Relaxed structures: Pm-3n Mo3Si(110) on Pm-3n V3Si(110)

1 cell of Mo3Si(110) on 1 of V3Si(110), with [001] along [001]; the film is strained by −4.3% and −4.3% in the plane and +3.1% along its normal. The learned potential PET-MAD placed the film on the substrate, for up to three pairs of terminations. DFT then relaxed up to 6 Å on each side of the interface, with the rest of the substrate held and the rest of the film rigid, and the same atoms of each slab alone.

The interface (24 Mo, 16 Si and 24 V atoms), relaxed in r2SCAN+rVV10:
64
Lattice="4.6735 0 0 0 6.6093 0 0 0 40.32" pbc="T T F"
Si 2.34 3.369 7.111
Si 0.002 6.536 7.108
V 0.002 4.045 7.657
V 2.338 5.863 7.662
V 1.168 1.649 8.567
V 3.507 1.648 8.567
V 2.336 4.215 9.409
V 4.673 5.692 9.407
Si 2.335 0.012 10.184
Si 4.672 3.287 10.183
V 4.673 0.827 11.004
V 2.337 2.474 11.005
V 1.169 4.955 11.835
V 3.507 4.957 11.836
V 2.337 0.826 12.651
V 0 2.478 12.651
Si 0 0 13.477
Si 2.337 3.305 13.477
V 0.001 4.123 14.289
V 2.337 5.792 14.288
V 1.169 1.651 15.112
V 3.505 1.653 15.112
V 2.338 4.139 15.962
V 0.001 5.773 15.961
Si 2.338 0.006 16.76
Si 0.001 3.298 16.76
V 0.001 0.83 17.574
V 2.338 2.473 17.574
V 1.169 4.956 18.394
V 3.506 4.957 18.394
V 2.338 0.828 19.247
V 0.001 2.475 19.247
Si 0.001 0.006 19.992
Si 2.338 3.298 19.992
Mo 0.001 4.128 20.934
Mo 2.338 5.785 20.934
Mo 1.169 1.652 21.822
Mo 3.506 1.652 21.822
Mo 2.338 4.133 22.726
Mo 0.001 5.779 22.726
Si 2.338 0.004 23.602
Si 0.001 3.3 23.602
Mo 0.001 0.831 24.511
Mo 2.338 2.472 24.511
Mo 1.169 4.957 25.401
Mo 3.506 4.957 25.401
Mo 2.337 0.833 26.31
Mo 0.002 2.471 26.31
Si 0.001 0 27.193
Si 2.338 3.304 27.193
Mo 0.001 4.137 28.073
Mo 2.338 5.777 28.076
Mo 1.168 1.652 28.972
Mo 3.505 1.651 28.972
Mo 2.338 4.113 29.845
Mo 0.002 5.799 29.845
Si 0.003 3.309 30.704
Si 2.34 6.606 30.704
Mo 0.003 0.856 31.695
Mo 2.339 2.446 31.699
Mo 1.168 4.963 32.382
Mo 3.504 4.952 32.382
Mo 2.345 0.733 33.316
Mo 0.013 2.566 33.31

The strained slab of Pm-3n Mo3Si(110) alone (24 Mo and 8 Si atoms), relaxed in r2SCAN+rVV10:
32
Lattice="4.6735 0 0 0 6.6093 0 0 0 26.88" pbc="T T F"
Si 2.34 3.352 6.909
Si 0.003 6.563 6.909
Mo 0.003 4.051 7.479
Mo 2.34 5.865 7.479
Mo 1.171 1.654 8.517
Mo 3.508 1.653 8.517
Mo 2.339 4.201 9.358
Mo 0.003 5.714 9.358
Si 0.003 3.31 10.271
Si 2.339 6.605 10.271
Mo 0.002 0.832 11.155
Mo 2.339 2.474 11.155
Mo 1.171 4.957 12.059
Mo 3.507 4.958 12.058
Mo 2.338 0.834 12.953
Mo 0.003 2.472 12.953
Si 0.002 0.001 13.835
Si 2.339 3.306 13.836
Mo 0.002 4.138 14.716
Mo 2.339 5.778 14.718
Mo 1.169 1.653 15.614
Mo 3.506 1.653 15.614
Mo 2.339 4.114 16.488
Mo 0.003 5.8 16.488
Si 0.004 3.31 17.346
Si 2.341 6.607 17.346
Mo 0.004 0.857 18.338
Mo 2.341 2.447 18.341
Mo 1.169 4.964 19.025
Mo 3.505 4.953 19.025
Mo 2.346 0.734 19.958
Mo 0.015 2.567 19.953

The interface (24 Mo, 16 Si and 24 V atoms), relaxed in r2SCAN+rVV10:
64
Lattice="4.6735 0 0 0 6.6093 0 0 0 40.32" pbc="T T F"
Si 0.002 6.562 6.671
V 0.003 4.077 7.38
V 2.338 5.958 7.365
V 1.148 1.619 8.246
V 3.522 1.623 8.24
V 2.335 4.191 8.865
V 0 5.684 8.99
Si 4.671 3.301 9.825
Si 2.336 6.604 9.835
V 4.673 0.833 10.622
V 2.336 2.51 10.591
V 1.167 4.956 11.456
V 3.51 4.958 11.457
V 2.337 0.826 12.264
V 0 2.478 12.264
Si 0 0 13.09
Si 2.337 3.305 13.09
V 0 4.131 13.916
V 2.337 5.783 13.916
V 1.167 1.652 14.733
V 3.506 1.651 14.733
V 2.336 4.132 15.579
V 4.673 5.773 15.58
Si 2.336 0.003 16.383
Si 4.673 3.297 16.383
V 4.673 0.83 17.195
V 2.336 2.47 17.195
V 1.166 4.955 18.018
V 3.505 4.955 18.018
V 2.336 0.825 18.869
V 4.672 2.476 18.867
Si 4.672 0.005 19.612
Si 2.335 3.294 19.613
Mo 4.672 4.127 20.557
Mo 2.335 5.781 20.556
Mo 1.167 1.649 21.443
Mo 3.504 1.65 21.444
Mo 4.672 5.779 22.349
Mo 2.335 4.131 22.352
Si 2.335 0 23.221
Si 4.672 3.3 23.223
Mo 4.672 0.829 24.131
Mo 2.335 2.471 24.137
Mo 1.166 4.957 25.023
Mo 3.504 4.956 25.024
Mo 2.336 0.832 25.932
Mo 4.671 2.47 25.932
Si 2.335 3.303 26.815
Si 4.672 6.607 26.815
Mo 4.672 4.135 27.698
Mo 2.335 5.775 27.695
Mo 1.163 1.643 28.583
Mo 3.505 1.642 28.583
Mo 2.336 4.125 29.466
Mo 4.672 5.791 29.491
Si 0 3.285 30.34
Si 2.337 6.593 30.335
Mo 2.336 2.411 31.24
Mo 0 0.849 31.336
Mo 1.178 4.928 32.047
Mo 3.493 4.925 32.042
Mo 2.339 0.744 32.974
Mo 0 2.624 33.029
Si 2.338 3.257 33.753

The strained slab of Pm-3n Mo3Si(110) alone (24 Mo and 8 Si atoms), relaxed in r2SCAN+rVV10:
32
Lattice="4.6735 0 0 0 6.6093 0 0 0 26.88" pbc="T T F"
Si 4.672 6.561 6.474
Mo 4.671 4.057 7.244
Mo 2.335 5.951 7.181
Mo 1.159 1.619 8.192
Mo 3.509 1.621 8.187
Mo 2.334 4.122 8.833
Mo 4.671 5.698 8.973
Si 4.671 3.288 9.897
Si 2.334 6.566 9.866
Mo 4.67 0.805 10.774
Mo 2.334 2.485 10.759
Mo 1.168 4.942 11.651
Mo 3.5 4.942 11.651
Mo 2.335 0.829 12.559
Mo 4.67 2.467 12.559
Si 2.334 3.3 13.442
Si 4.671 6.604 13.442
Mo 4.671 4.132 14.324
Mo 2.334 5.772 14.322
Mo 1.162 1.64 15.209
Mo 3.504 1.639 15.21
Mo 2.335 4.122 16.093
Mo 4.671 5.788 16.118
Si 4.672 3.281 16.967
Si 2.336 6.59 16.962
Mo 2.335 2.408 17.867
Mo 4.672 0.846 17.963
Mo 1.177 4.924 18.674
Mo 3.492 4.922 18.669
Mo 2.338 0.74 19.601
Mo 4.672 2.62 19.656
Si 2.337 3.254 20.38

The interface (24 Mo, 16 Si and 24 V atoms), relaxed in r2SCAN+rVV10:
64
Lattice="4.6735 0 0 0 6.6093 0 0 0 40.32" pbc="T T F"
V 4.672 3.989 7.075
V 2.341 5.926 7.077
V 1.169 1.647 7.907
V 3.497 1.652 7.906
V 2.335 4.212 8.501
V 0.001 5.699 8.497
Si 4.672 3.307 9.478
Si 2.337 6.604 9.482
V 0 0.809 10.219
V 2.336 2.494 10.221
V 1.169 4.955 11.082
V 3.508 4.956 11.083
V 2.337 0.831 11.908
V 0.001 2.472 11.905
Si 0 0 12.7
Si 2.337 3.305 12.7
V 0 4.131 13.526
V 2.337 5.783 13.526
V 1.168 1.653 14.351
V 3.506 1.654 14.351
V 2.337 4.143 15.196
V 0.001 5.776 15.197
Si 2.337 0.008 15.997
Si 0 3.302 15.997
V 0 0.837 16.808
V 2.337 2.474 16.808
V 1.168 4.96 17.631
V 3.505 4.96 17.632
V 2.337 0.832 18.483
V 0 2.48 18.483
Si 0 0.011 19.224
Si 2.337 3.301 19.225
Mo 0 4.134 20.17
Mo 2.337 5.788 20.17
Mo 1.168 1.656 21.059
Mo 3.505 1.656 21.059
Mo 2.337 4.136 21.964
Mo 0 5.786 21.964
Si 2.337 0.005 22.839
Si 0 3.309 22.839
Mo 0 0.835 23.746
Mo 2.337 2.479 23.746
Mo 1.168 4.961 24.638
Mo 3.505 4.962 24.639
Mo 2.337 0.838 25.545
Mo 0 2.476 25.545
Si 0 0.004 26.432
Si 2.337 3.309 26.433
Mo 0 4.142 27.313
Mo 2.337 5.782 27.315
Mo 1.169 1.658 28.214
Mo 3.505 1.657 28.214
Mo 2.337 4.134 29.11
Mo 0.001 5.789 29.108
Si 2.338 0.008 29.978
Si 0.001 3.309 29.979
Mo 0.002 0.901 30.876
Mo 2.338 2.414 30.881
Mo 1.17 4.963 31.691
Mo 3.507 4.965 31.691
Mo 2.342 0.729 32.747
Mo 0.004 2.592 32.74
Si 0.005 0.025 33.352
Si 2.343 3.295 33.357

The strained slab of Pm-3n Mo3Si(110) alone (24 Mo and 8 Si atoms), relaxed in r2SCAN+rVV10:
32
Lattice="4.6735 0 0 0 6.6093 0 0 0 26.88" pbc="T T F"
Mo 0.001 4.078 6.844
Mo 2.336 5.855 6.844
Mo 1.168 1.661 7.806
Mo 3.504 1.663 7.806
Mo 2.337 4.163 8.483
Mo 0 5.771 8.482
Si 0 3.328 9.479
Si 2.337 6.606 9.479
Mo 0 0.814 10.352
Mo 2.336 2.51 10.353
Mo 1.168 4.967 11.239
Mo 3.505 4.967 11.239
Mo 2.336 0.85 12.142
Mo 0 2.475 12.141
Si 4.673 0.01 13.036
Si 2.337 3.315 13.036
Mo 0 4.147 13.916
Mo 2.336 5.787 13.918
Mo 1.168 1.663 14.817
Mo 3.505 1.662 14.817
Mo 2.337 4.14 15.713
Mo 0.001 5.795 15.711
Si 2.338 0.014 16.581
Si 0.001 3.314 16.582
Mo 0.001 0.906 17.479
Mo 2.337 2.42 17.484
Mo 1.17 4.969 18.295
Mo 3.507 4.971 18.294
Mo 2.342 0.734 19.35
Mo 0.004 2.597 19.343
Si 0.005 0.031 19.955
Si 2.342 3.301 19.96
